Relaxed crystal structures

InTeCl (Pnnm), relaxed in r2SCAN+rVV10:
{"group": "Pnnm", "cell": {"a": 6.138, "b": 14.281, "c": 4.359}, "sites": [["In", "4g", 0.5325, 0.3142, 0], ["Te", "4g", 0.3059, 0.143, 0], ["Cl", "4g", 0.2485, 0.4297, 0]]}

Ga3Te4Cl (Cm), relaxed in r2SCAN+rVV10:
{"group": "Cm", "cell": {"a": 13.796, "b": 4.129, "c": 10.074, "beta": 119.95}, "sites": [["Ga", "2a", 0.8, 0, 0.2], ["Ga", "2a", 0.385, 0, 0.6107], ["Ga", "2a", 0.1922, 0, 0.7953], ["Te", "2a", 0.3985, 0, 0.8723], ["Te", "2a", 0.1734, 0, 0.0448], ["Te", "2a", 0.7667, 0, 0.4363], ["Te", "2a", 0.5792, 0, 0.6184], ["Cl", "2a", 0.9709, 0, 0.2454]]}

Sn2TeCl2 (R-3m), relaxed in r2SCAN+rVV10:
{"group": "R-3m", "cell": {"a": 4.365, "c": 27.546}, "sites": [["Te", "3a", 0, 0, 0], ["Sn", "6c", 0, 0, 0.4029], ["Cl", "6c", 0, 0, 0.214]]}

SnCl2 (Fm-3m), relaxed in r2SCAN+rVV10:
{"group": "Fm-3m", "cell": {"a": 6.869}, "sites": [["Sn", "4a", 0, 0, 0], ["Cl", "8c", 0.25, 0.25, 0.25]]}

Cd8Te7Cl2 (Cm), relaxed in r2SCAN+rVV10:
{"group": "Cm", "cell": {"a": 23.879, "b": 4.574, "c": 13.48, "beta": 126.56}, "sites": [["Cd", "2a", 0.3333, 0, 0], ["Cd", "2a", 0.6775, 0, 0.0108], ["Cd", "2a", -0.0033, 0, 0.3117], ["Cd", "2a", 0.3317, 0, 0.3447], ["Cd", "2a", 0.6388, 0, 0.3063], ["Cd", "2a", 0.002, 0, 0.6735], ["Cd", "2a", 0.3254, 0, 0.6749], ["Cd", "2a", 0.6588, 0, 0.6508], ["Cl", "2a", 0.3996, 0, 0.9077], ["Cl", "2a", 0.1006, 0, 0.9178], ["Te", "2a", 0.7485, 0, 0.9087], ["Te", "2a", 0.0589, 0, 0.1937], ["Te", "2a", 0.4127, 0, 0.2555], ["Te", "2a", 0.7443, 0, 0.2608], ["Te", "2a", 0.0761, 0, 0.5743], ["Te", "2a", 0.4196, 0, 0.6104], ["Te", "2a", 0.7422, 0, 0.5702]]}

Ge3Te2Cl2 (R-3m), relaxed in r2SCAN+rVV10:
{"group": "R-3m", "cell": {"a": 4.103, "c": 37.426}, "sites": [["Ge", "3a", 0, 0, 0], ["Ge", "6c", 0, 0, 0.4277], ["Te", "6c", 0, 0, 0.2861], ["Cl", "6c", 0, 0, 0.1301]]}

Ga4Te7Cl2 (P2/m), relaxed in r2SCAN+rVV10:
{"group": "P2/m", "cell": {"a": 5.771, "b": 4.118, "c": 16.86, "beta": 90.67}, "sites": [["Ga", "2m", 0.4798, 0, 0.6571], ["Ga", "2n", 0.0277, 0.5, 0.2194], ["Te", "1a", 0, 0, 0], ["Te", "2m", 0.2649, 0, 0.7933], ["Te", "2n", 0.2368, 0.5, 0.3602], ["Te", "2n", 0.2755, 0.5, 0.0909], ["Cl", "2m", 0.2385, 0, 0.557]]}

In4Te7Cl2 (P2/m), relaxed in r2SCAN+rVV10:
{"group": "P2/m", "cell": {"a": 6.061, "b": 4.32, "c": 16.892, "beta": 90.27}, "sites": [["In", "2m", 0.4806, 0, 0.3459], ["In", "2n", 0.004, 0.5, 0.7825], ["Te", "1a", 0, 0, 0], ["Te", "2m", 0.3061, 0, 0.8013], ["Te", "2n", 0.1914, 0.5, 0.3699], ["Te", "2n", 0.2637, 0.5, 0.0838], ["Cl", "2m", 0.2435, 0, 0.5529]]}

InTeCl (P21/m), relaxed in r2SCAN+rVV10:
{"group": "P2_1/m", "cell": {"a": 6.597, "b": 4.323, "c": 6.863, "beta": 100.23}, "sites": [["In", "2e", 0.7726, 0.25, -0.0624], ["Te", "2e", 0.0889, 0.25, 0.2777], ["Cl", "2e", 0.3992, 0.25, 0.8091]]}

In3Te4Cl (Cm), relaxed in r2SCAN+rVV10:
{"group": "Cm", "cell": {"a": 14.451, "b": 4.369, "c": 10.541, "beta": 121.18}, "sites": [["In", "2a", 0.8, 0, 0.2], ["In", "2a", 0.3879, 0, 0.6156], ["In", "2a", 0.1954, 0, 0.791], ["Te", "2a", 0.4106, 0, 0.8887], ["Te", "2a", 0.1673, 0, 0.0379], ["Te", "2a", 0.7609, 0, 0.4353], ["Te", "2a", 0.5783, 0, 0.6033], ["Cl", "2a", 0.9799, 0, 0.251]]}
